Relaxed structures: R3m NiS(11-20) on Fm-3m Li2Te(111)

8 cells of NiS(11-20) on 8 of Li2Te(111), with [1-102] along [2-31]; the film is strained by +4.5% and +2.2% in the plane and −2.1% along its normal. The learned potential PET-MAD placed the film on the substrate, for up to three pairs of terminations. DFT then relaxed up to 6 Å on each side of the interface, with the rest of the substrate held and the rest of the film rigid, and the same atoms of each slab alone.

The interface (80 Li, 72 Ni, 72 S and 40 Te atoms), relaxed in r2SCAN+rVV10:
264
Lattice="-2.2925 11.9119 0 -11.4622 -3.9706 0 0 0 44.8" pbc="T T F"
Li -9.163 -2.644 6.952
Li -11.455 1.326 6.952
Li -6.871 1.326 6.952
Li -2.286 1.326 6.952
Li -9.163 5.297 6.952
Li -4.578 5.297 6.952
Li -6.871 9.268 6.952
Li -2.286 9.268 6.952
Te -11.457 -1.322 7.62
Te -6.872 -1.322 7.62
Te -9.165 2.649 7.62
Te -4.58 2.649 7.62
Te -11.457 6.619 7.62
Te -6.872 6.619 7.62
Te -2.288 6.619 7.62
Te -4.58 10.59 7.62
Li -11.455 -3.966 8.585
Li -9.162 0.005 8.585
Li -4.577 0.005 8.585
Li -11.455 3.975 8.585
Li -6.87 3.975 8.585
Li -2.285 3.975 8.585
Li -9.162 7.946 8.585
Li -4.577 7.946 8.585
Li -11.463 -1.324 10.431
Li -6.878 -1.324 10.431
Li -9.171 2.646 10.431
Li -4.586 2.646 10.431
Li -11.463 6.617 10.431
Li -6.878 6.617 10.431
Li -2.293 6.617 10.431
Li -4.586 10.588 10.431
Te -9.17 0 11.369
Te -4.585 0 11.369
Te 0 0 11.369
Te -11.462 3.971 11.369
Te -6.877 3.971 11.369
Te -2.292 3.971 11.369
Te -9.17 7.941 11.369
Te -4.585 7.941 11.369
Li -9.17 -2.647 12.305
Li -11.462 1.323 12.305
Li -6.877 1.323 12.305
Li -2.292 1.323 12.305
Li -9.17 5.294 12.305
Li -4.585 5.294 12.305
Li -6.877 9.265 12.305
Li -2.292 9.265 12.305
Li -9.17 0 14.176
Li -4.585 0 14.176
Li 0 0 14.176
Li -11.462 3.971 14.176
Li -6.877 3.971 14.176
Li -2.292 3.971 14.176
Li -9.17 7.941 14.176
Li -4.585 7.941 14.176
Te -9.17 -2.647 15.112
Te -11.462 1.323 15.112
Te -6.877 1.323 15.112
Te -2.292 1.323 15.112
Te -9.17 5.294 15.112
Te -4.585 5.294 15.112
Te -6.877 9.265 15.112
Te -2.292 9.265 15.112
Li -11.462 -1.324 16.048
Li -6.877 -1.324 16.048
Li -9.17 2.647 16.048
Li -4.585 2.647 16.048
Li -11.462 6.618 16.048
Li -6.877 6.618 16.048
Li -2.292 6.618 16.048
Li -4.585 10.588 16.048
Li -9.17 -2.647 17.92
Li -11.462 1.323 17.92
Li -6.877 1.323 17.92
Li -2.292 1.323 17.92
Li -9.17 5.294 17.92
Li -4.585 5.294 17.92
Li -6.877 9.265 17.92
Li -2.292 9.265 17.92
Te -11.483 -1.356 18.791
Te -6.864 -1.364 18.812
Te -9.192 2.672 18.758
Te -4.602 2.65 18.762
Te -2.312 6.629 18.841
Te -11.46 6.643 18.948
Te -4.541 10.558 18.927
Te -6.885 6.657 18.958
Li -9.173 0.005 19.523
Li -4.57 0.001 19.657
Li -6.902 3.966 19.727
Li -2.316 3.966 19.654
Li -11.454 -3.954 19.821
Li -11.489 3.972 19.809
Li -9.187 7.95 19.845
Li -4.566 7.912 19.885
Li -4.654 2.638 21.522
Li -9.239 2.661 21.523
Li -11.502 -1.334 21.571
Li -6.874 -1.302 21.625
Li -2.31 6.554 21.667
Li -4.553 10.612 21.827
Li -6.913 6.595 21.884
Li -11.446 6.656 21.873
Te -9.226 0.025 22.171
Te -4.58 0.053 22.347
Te -2.35 3.869 22.378
Te -6.968 3.875 22.453
Te -11.499 3.908 22.569
Te -11.458 -3.805 22.872
Te -4.525 7.822 22.951
Te -9.205 8.059 23.058
Li -11.459 1.209 23.222
Li -6.968 1.251 23.377
Li -4.702 5.051 23.478
Li -2.203 9.218 23.547
Li -9.208 5.084 23.553
Li -2.431 1.363 23.739
Li -9.165 -2.202 23.76
Li -6.756 9.529 23.771
S -8.181 -0.02 25.324
S -2.968 5.108 25.318
S -11.374 0.187 25.434
S -4.798 10.568 25.402
Ni -11.059 -3.52 25.527
S -5.292 -0.596 25.538
Ni -3.628 7.207 25.492
S -6.145 5.216 25.605
S -13.043 6.246 25.63
Ni -9.973 7.981 25.637
S -9.845 5.746 25.8
Ni -12.58 2.081 25.943
Ni -9.585 1.494 26.121
Ni -6.967 7.085 26.261
Ni -3.376 0.398 26.35
Ni -6.495 1.07 26.371
Ni -8.001 4.849 26.545
Ni -7.089 -1.454 26.639
Ni -9.811 -0.967 26.567
S -1.47 1.457 26.64
Ni -1.769 3.704 26.576
Ni -4.438 4.252 26.609
Ni -3.369 9.44 26.631
Ni -11.652 4.915 26.713
Ni -6.466 9.746 26.669
S -9.438 -3.059 26.78
S -4.664 2.112 26.895
S -7.926 2.65 26.874
S -10.92 2.896 27
S -5.209 8.026 26.996
S -2.195 7.637 27.094
S -8.482 8.535 27.064
S -3.597 -0.919 28.539
S -6.713 -0.327 28.524
S -9.787 0.026 28.545
S -4.514 5.146 28.547
S -7.734 5.657 28.534
S -2.735 10.571 28.526
S -1.475 4.503 28.579
S -11.012 6.033 28.584
Ni -1.7 0.553 28.8
Ni -12.244 7.973 28.839
Ni -4.871 1.061 28.88
Ni -8.041 1.557 28.878
Ni -11.156 1.954 28.948
Ni -2.739 6.497 28.939
Ni -5.846 6.997 28.906
Ni -9.082 7.495 28.936
S -11.436 -2.534 30.01
S -3.128 1.947 30.033
Ni -5.17 -1.135 30.113
Ni -8.301 -0.668 30.104
Ni -11.425 -0.23 30.092
S -6.289 2.469 30.052
S -9.421 2.939 30.068
Ni -3.117 4.285 30.103
Ni -6.245 4.79 30.054
Ni -9.415 5.277 30.072
Ni -12.616 5.803 30.114
S -7.378 8.411 30.128
S -10.564 8.898 30.065
Ni -4.294 10.284 30.103
S -12.539 3.424 30.154
S -4.219 7.918 30.152
Ni -1.625 0.554 31.333
Ni -4.778 1.05 31.333
Ni -7.93 1.546 31.333
Ni -11.082 2.043 31.333
Ni -2.772 6.51 31.333
Ni -5.924 7.006 31.333
Ni -9.076 7.502 31.333
Ni -12.228 7.998 31.333
S -3.578 -0.855 31.661
S -6.73 -0.358 31.661
S -9.882 0.138 31.661
S -1.572 4.605 31.661
S -4.724 5.101 31.661
S -7.876 5.598 31.661
S -11.029 6.094 31.661
S -2.718 10.561 31.661
S -9.309 -2.84 33.189
S -0.999 1.627 33.189
S -4.151 2.123 33.189
S -7.303 2.62 33.189
S -10.455 3.116 33.189
S -2.145 7.583 33.189
S -5.297 8.079 33.189
S -8.449 8.576 33.189
Ni -7.4 -1.446 33.514
Ni -10.552 -0.95 33.514
Ni -2.242 3.517 33.514
Ni -5.394 4.014 33.514
Ni -8.546 4.51 33.514
Ni -11.698 5.006 33.514
Ni -3.388 9.473 33.514
Ni -6.54 9.97 33.514
Ni -10.854 -3.126 34.722
Ni -2.544 1.341 34.722
Ni -5.696 1.837 34.722
Ni -8.848 2.333 34.722
Ni -12.001 2.83 34.722
Ni -3.691 7.297 34.722
Ni -6.843 7.793 34.722
Ni -9.995 8.289 34.722
S -5.832 -0.488 34.758
S -8.985 0.008 34.758
S -12.137 0.505 34.758
S -3.827 4.972 34.758
S -6.979 5.468 34.758
S -10.131 5.964 34.758
S -13.283 6.461 34.758
S -4.973 10.927 34.758
Ni -7.591 -1.286 35.952
Ni -10.743 -0.79 35.952
Ni -2.433 3.677 35.952
Ni -5.585 4.173 35.952
Ni -8.737 4.67 35.952
Ni -11.889 5.166 35.952
Ni -3.579 9.633 35.952
Ni -6.731 10.129 35.952
S -9.111 -3.006 36.37
S -0.801 1.461 36.37
S -3.954 1.957 36.37
S -7.106 2.454 36.37
S -10.258 2.95 36.37
S -1.948 7.417 36.37
S -5.1 7.913 36.37
S -8.252 8.41 36.37
Ni -2.602 0.189 37.026
Ni -5.754 0.685 37.026
Ni -8.906 1.182 37.026
Ni -12.059 1.678 37.026
Ni -3.748 6.145 37.026
Ni -6.901 6.641 37.026
Ni -10.053 7.137 37.026
Ni -13.205 7.634 37.026
S -4.348 -0.754 37.88
S -7.5 -0.258 37.88
S -10.653 0.239 37.88
S -2.342 4.705 37.88
S -5.495 5.202 37.88
S -8.647 5.698 37.88
S -11.799 6.194 37.88
S -3.489 10.661 37.88

The strained slab of R3m NiS(11-20) alone (72 Ni and 72 S atoms), relaxed in r2SCAN+rVV10:
144
Lattice="-2.2925 11.9119 0 -11.4622 -3.9706 0 0 0 25.92" pbc="T T F"
S -8.14 -0.022 6.631
S -2.981 4.941 6.631
S -9.286 5.933 6.632
S -4.128 10.896 6.633
S -5.029 -0.812 6.87
S -11.332 0.179 6.871
S -6.173 5.144 6.871
S -12.478 6.139 6.869
Ni -0.064 0.025 7.517
Ni -3.311 0.512 7.483
Ni -6.368 1.018 7.517
Ni -9.616 1.505 7.483
Ni -1.208 5.981 7.519
Ni -4.455 6.468 7.482
Ni -7.513 6.973 7.519
Ni -10.759 7.461 7.481
Ni -6.865 -1.293 7.972
Ni -9.642 -0.833 7.992
Ni -1.707 3.669 7.972
Ni -4.484 4.131 7.992
Ni -8.009 4.662 7.972
Ni -10.79 5.125 7.992
Ni -2.851 9.626 7.972
Ni -5.632 10.087 7.992
S -1.55 1.503 8.247
S -7.855 2.496 8.247
S -2.695 7.46 8.247
S -9 8.452 8.247
S -9.816 -2.939 8.292
S -4.659 2.025 8.292
S -10.962 3.019 8.292
S -5.804 7.981 8.292
S -6.624 -0.397 9.948
S -1.466 4.566 9.948
S -7.77 5.558 9.948
S -2.612 10.521 9.948
S -3.44 -0.908 9.965
S -9.744 0.084 9.965
S -4.586 5.048 9.965
S -10.891 6.041 9.965
Ni -1.713 0.552 10.292
Ni -4.861 1.046 10.29
Ni -8.017 1.544 10.292
Ni -11.165 2.039 10.29
Ni -2.859 6.508 10.292
Ni -6.007 7.002 10.29
Ni -9.163 7.501 10.292
Ni -12.311 7.994 10.29
S -11.455 -2.504 11.458
Ni -5.12 -1.175 11.47
Ni -8.272 -0.678 11.494
Ni -11.424 -0.182 11.47
S -3.144 1.96 11.463
S -6.296 2.459 11.458
S -9.448 2.953 11.463
S -12.601 3.452 11.458
Ni -3.114 4.285 11.494
Ni -6.266 4.781 11.47
Ni -9.419 5.278 11.494
Ni -12.57 5.774 11.47
S -4.291 7.916 11.463
S -7.443 8.415 11.458
S -10.595 8.909 11.463
Ni -4.261 10.241 11.494
Ni -1.626 0.559 12.728
Ni -4.779 1.056 12.728
Ni -7.931 1.552 12.728
Ni -11.083 2.048 12.728
Ni -2.773 6.515 12.728
Ni -5.925 7.011 12.728
Ni -9.077 7.508 12.728
Ni -12.229 8.004 12.728
S -3.579 -0.849 13.056
S -6.731 -0.353 13.056
S -9.883 0.144 13.056
S -1.573 4.611 13.056
S -4.725 5.107 13.056
S -7.877 5.603 13.056
S -11.03 6.1 13.056
S -2.719 10.567 13.056
S -9.31 -2.834 14.584
S -1 1.633 14.584
S -4.152 2.129 14.584
S -7.304 2.625 14.584
S -10.456 3.122 14.584
S -2.146 7.589 14.584
S -5.298 8.085 14.584
S -8.45 8.581 14.584
Ni -7.401 -1.44 14.909
Ni -10.553 -0.944 14.909
Ni -2.243 3.523 14.909
Ni -5.395 4.019 14.909
Ni -8.547 4.516 14.909
Ni -11.699 5.012 14.909
Ni -3.389 9.479 14.909
Ni -6.541 9.975 14.909
Ni -10.855 -3.121 16.117
Ni -2.545 1.346 16.117
Ni -5.697 1.843 16.117
Ni -8.849 2.339 16.117
Ni -12.002 2.835 16.117
Ni -3.691 7.302 16.117
Ni -6.843 7.799 16.117
Ni -9.996 8.295 16.117
S -5.833 -0.482 16.153
S -8.986 0.014 16.153
S -12.138 0.51 16.153
S -3.828 4.977 16.153
S -6.98 5.473 16.153
S -10.132 5.97 16.153
S -13.284 6.466 16.153
S -4.974 10.933 16.153
Ni -7.591 -1.281 17.348
Ni -10.744 -0.784 17.348
Ni -2.433 3.683 17.348
Ni -5.586 4.179 17.348
Ni -8.738 4.675 17.348
Ni -11.89 5.172 17.348
Ni -3.58 9.639 17.348
Ni -6.732 10.135 17.348
S -9.112 -3 17.765
S -0.802 1.467 17.765
S -3.954 1.963 17.765
S -7.106 2.459 17.765
S -10.259 2.955 17.765
S -1.948 7.422 17.765
S -5.101 7.919 17.765
S -8.253 8.415 17.765
Ni -2.603 0.195 18.421
Ni -5.755 0.691 18.421
Ni -8.907 1.187 18.421
Ni -12.059 1.683 18.421
Ni -3.749 6.151 18.421
Ni -6.902 6.647 18.421
Ni -10.054 7.143 18.421
Ni -13.206 7.639 18.421
S -4.349 -0.749 19.275
S -7.501 -0.252 19.275
S -10.653 0.244 19.275
S -2.343 4.711 19.275
S -5.496 5.207 19.275
S -8.648 5.704 19.275
S -11.8 6.2 19.275
S -3.49 10.667 19.275
